Relaxed surfaces of MgV2Ru3 (P-3m1)

Miller indices refer to the conventional cell with roughly a = 4.3 Å, c = 5.2 Å. A slab's termination, or an adsorbate's site, needn't be the most stable one. Unless it was free, the lattice is the bulk crystal's, which may come from another functional.

A (11-20) slab (5 Mg, 15 Ru and 10 V atoms), relaxed in r2SCAN+rVV10:
30
Lattice="5.2354 0 0 0 7.317 0 0 0 23.009" pbc="T T F"
Mg 0 0 6.776
Ru 2.618 0 7.443
V 3.502 2.44 7.367
Ru 1.075 2.502 7.357
Ru 4.16 4.815 7.357
V 1.734 4.877 7.367
V 1.63 1.196 9.329
V 3.605 6.121 9.329
Ru 4.336 1.205 9.374
Mg 0 3.659 9.42
Ru 2.618 3.659 9.423
Ru 0.899 6.112 9.374
Mg 0 0 11.504
Ru 2.618 0 11.504
Ru 0.964 2.44 11.504
V 3.507 2.397 11.504
V 1.729 4.92 11.504
Ru 4.271 4.877 11.504
Ru 4.336 1.205 13.635
Mg 0 3.659 13.589
Ru 2.618 3.659 13.586
Ru 0.899 6.112 13.635
V 1.63 1.196 13.679
V 3.605 6.121 13.679
Ru 2.618 0 15.566
V 3.502 2.44 15.642
V 1.734 4.877 15.642
Ru 1.075 2.502 15.652
Ru 4.16 4.815 15.652
Mg 0 0 16.232

A (10-12) slab (5 Mg, 15 Ru and 10 V atoms), relaxed in r2SCAN+rVV10:
30
Lattice="4.2245 0 0 0 8.9971 0 0 0 23.1853" pbc="T T F"
Mg 0 3.122 6.832
Ru 2.112 1.54 7.433
V 0 6.131 7.383
Ru 2.112 7.574 7.448
V 0 0.082 7.532
Ru 2.112 4.744 7.509
V 2.112 3.018 9.286
Ru 0 4.538 9.431
Ru 0 7.525 9.421
Mg 2.112 0.075 9.532
Ru 0 1.643 9.504
V 2.112 6.071 9.488
Ru 2.112 4.538 11.507
V 0 0.074 11.615
Ru 2.112 1.594 11.593
V 0 3.115 11.571
Mg 0 6.093 11.593
Ru 2.112 7.648 11.678
Ru 0 1.546 13.681
Mg 2.112 3.114 13.653
V 2.112 6.115 13.697
Ru 0 4.661 13.764
Ru 0 7.648 13.754
V 2.112 0.171 13.899
V 0 3.107 15.654
Ru 2.112 4.612 15.737
Ru 2.112 7.442 15.676
Ru 2.112 1.649 15.752
V 0 6.055 15.802
Mg 0 0.067 16.353

A (0001) slab (3 Mg, 9 Ru and 6 V atoms), relaxed in r2SCAN+rVV10 with the first 8 atoms held:
18
Lattice="4.2245 0 0 -2.1122 3.6585 0 0 0 29.3262" pbc="T T F"
Mg 0 0 11.575
Ru 2.112 1.22 12.515
V 0 2.439 13.27
Ru 0 0 14.193
V 2.112 1.22 15.116
Ru 0 2.439 15.871
Mg 0 0 16.811
Ru 2.112 1.22 17.751
Ru 2.112 1.22 7.514
V 0 2.439 8.14
Ru 0 0 8.909
V 2.112 1.22 9.837
Ru 0 2.439 10.617
V 0 2.439 18.564
Ru 0 0 19.412
V 2.112 1.22 20.462
Ru 0 2.439 20.915
Mg 0 0 22.245

A (10-11) slab (10 Mg, 30 Ru and 20 V atoms), relaxed in r2SCAN+rVV10:
60
Lattice="4.2245 0 0 0 12.7741 0 0 0 29.5543" pbc="T T F"
Ru 0 1.792 7.496
V 2.112 0.624 8.018
V 0 7.347 8.014
Mg 2.112 10.374 8.109
Mg 0 4.382 8.377
Ru 2.112 6.111 8.446
Ru 0 12.022 8.496
Ru 2.112 2.897 9.266
Ru 0 9.244 9.329
V 0 1.568 9.744
V 2.112 8.01 9.83
Ru 2.112 0.022 10.281
Ru 0 6.449 10.29
V 2.112 4.989 10.646
V 0 11.412 10.75
Ru 0 3.706 11.259
Ru 2.112 10.13 11.332
Mg 2.112 2.2 11.75
Mg 0 8.596 11.82
Ru 0 0.714 12.253
Ru 2.112 7.111 12.25
V 0 5.791 12.798
V 2.112 12.178 12.842
Ru 2.112 4.344 13.252
Ru 0 10.719 13.329
V 0 2.892 13.714
V 2.112 9.267 13.746
Ru 2.112 1.577 14.296
Ru 0 7.96 14.338
Mg 0 0.1 14.777
Mg 2.112 6.487 14.777
Ru 0 5.015 15.216
Ru 2.112 11.398 15.258
V 2.112 3.707 15.808
V 0 10.083 15.84
Ru 0 2.255 16.225
Ru 2.112 8.63 16.302
V 2.112 0.797 16.713
V 0 7.184 16.756
Ru 2.112 5.864 17.304
Ru 0 12.261 17.301
Mg 0 4.379 17.734
Mg 2.112 10.775 17.805
Ru 2.112 2.845 18.222
Ru 0 9.269 18.295
V 0 1.562 18.805
V 2.112 7.986 18.908
Ru 2.112 0.178 19.274
Ru 0 6.526 19.264
V 2.112 4.965 19.725
V 0 11.407 19.81
Ru 0 3.731 20.225
Ru 2.112 10.078 20.288
Ru 0 0.952 21.058
Ru 2.112 6.864 21.108
Mg 0 8.593 21.177
Mg 2.112 2.601 21.445
V 0 5.627 21.54
V 2.112 12.35 21.536
Ru 0 11.183 22.059

A (11-21) slab (12 Mg, 36 Ru and 24 V atoms), relaxed in r2SCAN+rVV10:
72
Lattice="6.7272 0 0 1.2312 12.2808 0 0 0 26.3129" pbc="T T F"
Mg 7.807 12.258 7.1
Ru 2.327 1.302 7.77
Ru 6.355 7.423 7.775
V 4.096 3.174 8.091
V 1.367 9.256 8.051
Ru 3.054 10.893 8.342
Ru 5.815 4.792 8.41
V 4.067 0.272 8.717
V 1.382 6.394 8.703
Ru 5.93 1.865 8.92
Mg 1.325 3.49 8.912
Mg 5.318 9.635 8.898
Ru 3.187 8.011 8.962
Ru 3.359 5.082 9.591
Ru 7.33 11.196 9.61
V 1.327 0.585 9.802
V 5.302 6.749 9.84
Ru 3.35 2.219 10.223
Ru 7.325 8.324 10.235
V 5.481 3.804 10.543
V 2.722 9.908 10.542
Ru 4.596 11.542 10.848
Ru 0.639 5.41 10.856
Mg 5.406 0.878 11.228
Mg 2.663 7.015 11.246
Ru 0.752 2.457 11.509
Ru 4.734 8.605 11.514
V 2.658 4.096 11.8
V 6.645 10.242 11.801
Ru 4.715 5.697 12.175
Ru 1.961 11.839 12.175
V 2.745 1.1 12.545
V 6.722 7.243 12.538
Ru 4.656 2.798 12.81
Ru 1.91 8.945 12.804
Mg 6.727 4.354 13.157
Mg 3.979 10.505 13.156
Ru 2.069 5.915 13.508
Ru 6.051 12.061 13.503
V 6.731 1.479 13.768
V 3.984 7.617 13.775
Ru 2.018 3.02 14.138
Ru 5.991 9.163 14.138
V 4.061 4.617 14.512
V 1.321 10.764 14.513
Ru 1.996 0.122 14.804
Ru 5.972 6.255 14.799
Mg 4.069 1.701 15.085
Mg 1.316 7.844 15.067
Ru 6.111 3.318 15.465
Ru 3.34 9.45 15.457
V 1.258 4.952 15.771
V 5.225 11.055 15.769
Ru 6.125 0.359 16.09
Ru 3.382 6.536 16.078
V 1.421 1.994 16.511
V 5.404 8.11 16.473
Ru 3.377 3.664 16.703
Ru 7.348 9.777 16.722
Ru 3.546 0.714 17.393
Mg 5.389 5.225 17.415
Ru 0.793 6.848 17.351
Mg 2.655 11.37 17.401
V 5.408 2.307 17.596
V 2.597 8.466 17.61
Ru 4.892 10.068 17.902
Ru 0.926 3.967 17.971
V 6.611 11.686 18.222
V 2.612 5.603 18.262
Ru 0.421 1.277 18.543
Ru 4.351 7.437 18.538
Mg 2.9 2.602 19.213

A (11-23) slab (16 Mg, 48 Ru and 32 V atoms), relaxed in r2SCAN+rVV10:
96
Lattice="8.9971 0 0 3.0465 13.3695 0 0 0 25.3229" pbc="T T F"
Ru 1.198 0.848 7.385
Mg 3.106 5.316 7.646
Ru 2.906 11.704 7.64
Ru 5.92 5.163 7.658
Mg 9.112 12.033 7.654
V 8.095 0.938 8.005
V 0.97 3.101 8.12
V 5.126 7.564 8.123
V 6.906 10.003 8.184
Ru 4.69 9.924 8.613
Ru 7.681 3.26 8.663
Ru 9.624 5.516 8.694
Ru 6.596 12.249 8.655
Ru 5.727 1.213 8.794
Ru 2.773 7.864 8.769
Mg 9.083 8.098 8.857
Mg 3.153 1.469 9.023
V 11.06 10.264 9.227
V 5.069 3.628 9.279
V 7.193 5.848 9.342
V 4.184 12.508 9.336
Ru 6.601 8.256 9.941
Ru 0.593 1.562 9.997
Ru 2.648 3.844 10.026
Ru 4.579 6.013 9.967
Ru 8.648 10.519 9.994
Ru 10.605 12.695 9.952
V 2.029 6.24 10.491
V 8.083 12.943 10.505
V 7.062 1.813 10.668
Mg 9.069 4.043 10.707
V 4.061 8.51 10.704
Mg 6.075 10.737 10.703
Ru 4.534 2.035 11.322
Ru 6.505 4.236 11.252
Ru 10.552 8.711 11.292
Ru 3.522 10.909 11.251
Ru 8.652 6.565 11.368
Ru 5.675 13.239 11.364
Mg 0.064 0.022 12.001
V 2.046 2.246 11.978
V 4.094 4.486 12.037
Mg 6.101 6.718 11.992
V 8.079 8.93 11.972
V 10.105 11.17 12.015
Ru 6.522 0.231 12.572
Ru 3.55 6.918 12.579
Ru 7.623 11.391 12.649
Ru 1.588 4.722 12.674
Ru 5.661 9.195 12.744
Ru 8.639 2.512 12.75
V 4.118 0.497 13.344
Mg 6.1 2.722 13.322
V 8.103 4.944 13.308
Mg 3.11 9.395 13.331
V 5.117 11.627 13.286
V 10.129 7.183 13.35
Ru 1.63 0.709 14.001
Ru 3.536 2.875 13.959
Ru 7.656 7.402 14.03
Ru 9.556 9.548 13.954
Ru 5.688 5.204 14.072
Ru 2.706 11.877 14.071
Mg 3.136 5.376 14.62
V 5.15 7.603 14.619
Mg 9.139 12.07 14.616
V 8.099 0.931 14.655
V 1.128 3.17 14.817
V 7.182 9.873 14.832
Ru 5.572 1.181 15.326
Ru 9.56 5.595 15.328
Ru 6.563 12.269 15.297
Ru 7.603 3.418 15.371
Ru 2.61 7.857 15.382
Ru 4.631 10.1 15.356
V 5.027 3.606 15.986
V 11.015 10.266 15.981
V 4.141 12.485 16.044
V 7.148 5.849 16.096
Mg 3.011 1.275 16.3
Ru 0.437 1.53 16.529
Mg 9.125 8.015 16.466
Ru 6.437 8.249 16.553
Ru 8.584 10.597 16.629
Ru 2.615 3.865 16.668
Ru 4.52 6.189 16.71
Ru 10.527 12.853 16.66
V 2.305 6.11 17.139
V 4.085 8.549 17.2
V 8.241 13.012 17.203
V 7.067 1.805 17.318
Mg 9.095 4.08 17.668
Ru 6.304 4.409 17.682
Mg 6.104 10.797 17.677
Ru 3.291 10.95 17.665
Ru 4.966 1.896 17.937

A (21-32) slab (9 Mg, 27 Ru and 18 V atoms), relaxed in r2SCAN+rVV10:
54
Lattice="6.7272 0 0 -1.4216 9.8374 0 0 0 24.4045" pbc="T T F"
Mg 2.6 2.171 7.04
Ru 4.658 3.879 7.407
Ru 0.219 0.798 7.51
Ru 2.033 6.908 7.502
V 3.889 8.773 7.492
V 0.023 5.494 7.566
Mg -0.091 8.312 8.149
V 2.718 4.853 8.423
V 5.213 1.784 8.519
Ru 4.62 6.594 8.53
Ru 2.064 9.811 8.525
Ru 0.638 3.435 8.568
V 1.288 1.067 9.656
Ru 4.61 9.254 9.745
Ru 3.181 2.763 9.784
Mg 5.275 4.384 9.813
Ru 0.576 6.081 9.761
V 2.5 7.661 9.764
V 5.296 7.144 10.934
Mg 3.978 0.555 10.979
Ru 6.048 2.156 10.959
V 1.222 3.858 10.981
Ru 3.23 5.488 10.956
Ru 0.469 8.8 10.965
Ru 1.942 1.674 12.202
V 3.96 3.272 12.151
Ru 5.88 4.987 12.237
Mg 1.231 6.592 12.202
Ru 3.31 8.198 12.167
V 6.651 0.076 12.254
Ru 4.563 1.191 13.445
Mg -0.094 2.793 13.425
Ru 1.993 4.385 13.439
Ru -0.768 7.697 13.448
V 1.24 9.326 13.423
V 3.893 6.041 13.471
Ru 0.703 0.585 14.621
V -0.037 5.524 14.64
Ru 1.887 7.104 14.644
Mg 3.915 8.8 14.592
V 2.596 2.281 14.749
Ru 4.58 3.931 14.659
Ru 1.825 9.749 15.836
V 5.399 1.563 15.886
Ru 0.398 3.374 15.88
Ru 4.57 6.591 15.874
V -0.256 8.332 15.982
Mg 2.554 4.873 16.256
V 2.439 7.691 16.839
Ru 3.665 2.55 16.894
V 5.301 4.412 16.913
Ru 0.43 6.277 16.903
Ru 4.531 9.306 16.997
Mg 1.284 1.176 17.364

A (21-33) slab (10 Mg, 30 Ru and 20 V atoms), relaxed in r2SCAN+rVV10 with the first 24 atoms held:
60
Lattice="6.7272 0 0 -1.3264 11.0979 0 0 0 25.1755" pbc="T T F"
Ru 2.153 10.71 10.531
V 4.067 2.094 10.639
Ru 4.785 4.592 10.851
V 5.503 7.09 11.062
Ru -0.636 9.572 11.17
Mg 1.422 0.974 11.393
Ru 2.153 3.473 11.615
V 2.741 5.956 11.723
Ru 3.459 8.454 11.935
V 4.177 10.952 12.146
Ru 6.091 2.336 12.254
Mg 0.095 4.836 12.476
Ru 0.827 7.335 12.699
V 1.414 9.817 12.807
Ru 3.459 1.217 13.018
V 4.177 3.715 13.23
Ru 4.764 6.198 13.338
Mg 5.496 8.697 13.56
Ru 0.827 0.099 13.783
V 1.414 2.581 13.89
Ru 2.132 5.079 14.102
V 2.85 7.577 14.314
Ru 3.438 10.059 14.422
Mg 5.496 1.461 14.644
Ru 5.003 10.157 7.548
V 0.099 1.403 7.621
Mg 3.957 0.58 7.694
Ru 0.49 4.382 7.709
V 1.353 6.592 8.012
Ru 2.131 9.05 8.052
Ru 5.053 2.895 8.512
V 5.437 5.524 8.503
Ru -0.589 7.837 8.75
Mg 2.832 4.281 8.93
V 0.187 10.354 8.881
Ru 1.935 1.764 9.023
Ru 3.463 6.846 9.429
V 4.006 9.334 9.538
Ru 6.062 0.651 9.791
V 0.144 3.214 9.956
Ru 0.756 5.682 10.139
Mg 1.429 8.207 10.356
Ru 6.159 3.993 14.812
V 0.037 6.452 14.987
Ru 0.855 9.005 15.159
V 2.928 0.325 15.486
Ru 3.449 2.842 15.514
Ru 4.975 7.892 15.928
Mg 4.094 5.373 16.031
V 5.433 10.388 16.069
Ru 0.779 1.83 16.247
V 1.466 4.185 16.399
Ru 1.89 6.77 16.433
Ru 4.817 0.681 16.96
V 5.578 3.067 17.001
Ru -0.3 5.313 17.259
V 0.083 8.185 17.34
Mg 2.952 9.13 17.256
Ru 0.565 10.542 17.435
Mg 2.808 2.064 18.082

A (11-21) slab (6 Mg, 18 Ru and 12 V atoms), relaxed in r2SCAN+rVV10 with the first 14 atoms held:
36
Lattice="6.7272 0 0 2.748 6.1404 0 0 0 25.9612" pbc="T T F"
Ru 2.016 2.76 10.846
Mg 8.149 5.281 11.198
Ru 4.806 1.661 11.549
V 4.067 4.089 11.832
Ru 0.711 0.461 12.177
V 6.83 2.973 12.522
Ru 6.091 5.4 12.805
Mg 2.748 1.781 13.156
Ru 2.153 4.302 13.508
V 5.394 0.589 13.791
Ru 4.785 3.101 14.136
V 4.177 5.613 14.481
Ru 7.417 1.9 14.764
Mg 6.822 4.421 15.115
Mg 9.411 6.016 7.105
Ru 6.461 2.683 7.759
V 5.514 5.035 8.067
Ru 1.988 1.126 8.36
V 8.135 3.814 8.695
Ru 4.682 0.023 8.924
Mg 4.074 2.628 8.935
Ru 3.474 5.116 9.604
V 6.715 1.443 9.795
Ru 6.073 3.945 10.241
V 2.746 0.391 10.561
Ru 3.458 0.796 15.459
V 2.723 3.176 15.778
Ru 8.878 5.773 16.092
V 5.487 2.127 16.462
Ru 4.767 4.598 16.717
Mg 1.411 0.955 17.376
Ru 7.531 3.551 17.383
V 6.794 5.865 17.604
Ru 3.49 2.534 17.951
V 2.742 4.69 18.249
Ru 5.681 0.964 18.509

A (10-10) slab (4 Mg, 12 Ru and 8 V atoms), relaxed in r2SCAN+rVV10 with the first 8 atoms held:
24
Lattice="4.2245 0 0 0 5.2354 0 0 0 27.9745" pbc="T T F"
V 0 1.695 12.158
Ru 0 4.295 12.158
Ru 2.112 0.94 13.378
V 2.112 3.54 13.378
Mg 0 0 14.597
Ru 0 2.618 14.597
V 2.112 1.695 15.817
Ru 2.112 4.295 15.817
Mg 0 0.072 6.99
Ru 0 2.67 7.56
V 2.112 1.691 8.513
Ru 2.112 4.389 8.525
V 0 3.572 9.644
Ru 0 0.887 9.733
Ru 2.112 2.607 10.94
Mg 2.112 5.225 10.95
Ru 0 0.95 17.045
V 0 3.539 17.05
Ru 2.112 2.628 18.256
Mg 2.112 5.225 18.273
V 0 1.638 19.541
Ru 0 4.205 19.573
Ru 2.112 1.075 20.591
V 2.112 3.369 20.588

A (12-32) slab (9 Mg, 27 Ru and 18 V atoms), relaxed in r2SCAN+rVV10:
54
Lattice="6.7272 0 0 1.4216 9.8374 0 0 0 25.1098" pbc="T T F"
Mg 6.642 0.012 7.396
Ru 3.034 3.38 7.428
V 4.052 8.422 7.572
Ru 0.851 5.173 7.873
Ru 4.721 6.23 8.11
V 3.913 1.301 8.172
V 1.346 2.535 8.59
Mg 5.435 3.713 8.552
Ru 2.068 7.53 8.567
Ru 6.06 8.759 8.868
V 2.794 5.187 9.223
Ru 2.011 0.206 9.253
Ru 5.972 1.379 9.691
V 6.683 6.321 9.656
Ru 3.378 2.725 10.104
Mg 4.09 7.626 10.203
Ru 0.693 4.002 10.473
V 1.39 8.896 10.474
Ru 4.698 5.187 10.925
V 3.99 0.291 10.96
Mg 1.324 1.612 11.338
Ru 2.054 6.509 11.357
V 5.423 2.914 11.681
Ru 6.162 7.846 11.734
V 2.639 4.176 12.151
Ru 3.331 9.054 12.202
Ru 6.016 0.524 12.555
Mg 6.727 5.442 12.555
Ru 3.397 1.831 12.908
V 4.088 6.709 12.958
Ru 0.565 3.039 13.376
V 1.304 7.971 13.429
Ru 4.673 4.376 13.752
Mg 5.404 9.272 13.772
V 1.315 0.757 14.15
Ru 2.03 5.698 14.185
V 5.337 1.989 14.636
Ru 6.035 6.883 14.637
Mg 2.638 3.259 14.907
Ru 3.349 8.159 15.006
Ru 7.483 9.506 15.419
V 6.771 4.564 15.453
Ru 3.295 0.841 15.857
V 3.933 5.698 15.887
Ru 0.667 2.126 16.241
Ru 4.66 3.355 16.542
V 5.381 8.349 16.52
Mg 1.292 7.172 16.558
V 2.815 9.584 16.938
Ru 2.006 4.655 17
Ru 5.876 5.712 17.237
V 2.676 2.463 17.538
Mg 5.391 1.036 17.714
Ru 3.693 7.505 17.682

A (21-30) slab (16 Mg, 48 Ru and 32 V atoms), relaxed in r2SCAN+rVV10:
96
Lattice="5.2354 0 0 0 22.3538 0 0 0 25.6223" pbc="T T F"
Mg 0.045 0.124 7.012
Ru 2.644 22.254 7.57
Ru 4.312 19.929 7.843
Ru 4.122 8.746 7.883
V 1.842 8.764 7.899
V 1.682 20.03 7.876
Mg 0.026 3.906 8.112
Mg 0.001 15.091 8.153
V 3.554 6.391 8.312
Ru 1.096 6.472 8.288
Ru 1.106 17.625 8.281
V 3.505 17.652 8.288
Ru 2.637 3.995 8.818
Ru 2.62 15.17 8.811
V 1.687 1.602 9.108
Ru 4.319 1.6 9.162
Ru 4.223 12.729 9.174
V 1.752 12.793 9.174
Ru 0.99 10.41 9.511
V 3.566 10.427 9.524
Ru 0.877 21.551 9.612
V 3.602 21.578 9.556
Mg 0.002 8.015 10.084
Ru 2.612 7.998 10.097
Mg 0.01 19.144 10.108
Ru 2.636 19.174 10.079
V 1.64 16.724 10.441
V 1.652 5.552 10.472
Ru 4.345 5.588 10.495
Ru 4.334 16.742 10.489
Ru 0.876 3.226 10.941
V 3.567 3.218 10.866
Ru 0.898 14.374 10.924
V 3.609 14.389 10.87
Ru 2.594 0.818 11.391
Ru 2.603 11.983 11.413
Mg 5.228 11.961 11.421
Mg 5.214 0.82 11.452
V 1.69 9.601 11.873
Ru 4.265 9.591 11.902
V 1.701 20.785 11.881
Ru 4.277 20.76 11.92
Ru 0.956 7.203 12.37
V 3.513 7.151 12.408
V 3.507 18.318 12.393
Ru 0.999 18.358 12.363
Ru 2.609 4.813 12.82
Mg 5.227 4.79 12.817
Ru 2.626 15.945 12.803
Mg 0.008 15.967 12.805
V 1.729 2.439 13.229
V 1.723 13.606 13.214
Ru 4.236 2.399 13.259
Ru 4.279 13.554 13.252
Ru 0.971 11.166 13.72
V 3.545 11.156 13.75
V 3.534 22.326 13.741
Ru 0.958 22.351 13.702
Mg 0.008 8.796 14.202
Ru 2.632 8.774 14.209
Mg 0.022 19.937 14.171
Ru 2.641 19.939 14.231
Ru 4.337 6.383 14.698
Ru 4.36 17.532 14.681
V 1.626 6.368 14.752
V 1.669 17.539 14.757
Ru 0.901 4.015 15.134
Ru 0.89 15.169 15.127
V 3.595 4.034 15.181
V 3.583 15.206 15.15
Ru 2.599 1.583 15.543
Mg 5.226 1.613 15.514
Mg 5.233 12.742 15.538
Ru 2.623 12.759 15.525
Ru 4.358 21.56 16.01
V 1.67 10.331 16.098
Ru 4.246 10.347 16.111
V 1.634 21.533 16.066
Ru 1.012 8.028 16.448
V 3.484 7.964 16.448
Ru 0.916 19.158 16.461
V 3.548 19.155 16.514
Ru 2.616 5.587 16.811
Ru 2.598 16.762 16.804
V 1.731 3.105 17.334
Ru 4.129 3.132 17.341
Ru 4.139 14.285 17.334
V 1.681 14.366 17.31
Mg 5.234 5.666 17.469
Mg 5.209 16.851 17.51
V 3.553 0.728 17.746
Ru 1.113 12.011 17.739
V 3.393 11.993 17.723
Ru 0.923 0.828 17.779
Ru 2.592 20.857 18.052
Mg 5.19 20.633 18.61
